Relaxed surfaces of La2Ti2O7 (P21)

Miller indices refer to the conventional cell with roughly a = 7.8 Å, b = 5.5 Å, c = 13.0 Å, beta = 98.6°. A slab's termination, or an adsorbate's site, needn't be the most stable one. Unless it was free, the lattice is the bulk crystal's, which may come from another functional.

A (001) slab (8 La, 28 O and 8 Ti atoms), relaxed in r2SCAN:
44
Lattice="5.5635 0 0 0 7.783 0 0 0 26.9926" pbc="T T F"
O 5.175 3.909 7.959
O 5.175 7.765 7.959
O 2.303 0.087 8.272
O 2.303 3.804 8.272
La 0.849 1.945 8.667
La 0.894 5.837 8.676
Ti 3.824 0.006 9.166
Ti 3.824 3.885 9.166
O 3.842 5.837 9.449
O 4.208 1.946 9.579
O 0.248 4.236 10.588
O 0.249 7.439 10.587
O 3.032 0.091 11.069
O 3.031 3.8 11.069
Ti 1.351 3.916 11.996
La 4.171 5.837 11.96
Ti 1.351 7.758 11.996
O 1.114 1.946 12.052
La 4.11 1.946 12.18
O 1.745 5.837 12.329
O 5.444 4.137 13.285
O 5.444 7.538 13.284
O 2.662 0.245 13.709
O 2.662 3.646 13.708
O 4.527 1.946 14.663
La 1.328 5.837 14.813
O 3.896 5.837 14.94
Ti 4.133 0.025 14.996
La 1.389 1.946 15.033
Ti 4.133 3.867 14.996
O 0.25 3.983 15.923
O 0.25 7.692 15.923
O 3.03 0.344 16.406
O 3.03 3.547 16.405
O 1.427 5.837 17.414
O 1.06 1.946 17.544
Ti 1.042 3.898 17.826
Ti 1.042 7.777 17.826
La 3.676 1.946 18.317
La 3.631 5.838 18.326
O 5.085 3.979 18.72
O 5.085 7.696 18.72
O 2.393 0.018 19.034
O 2.393 3.874 19.034
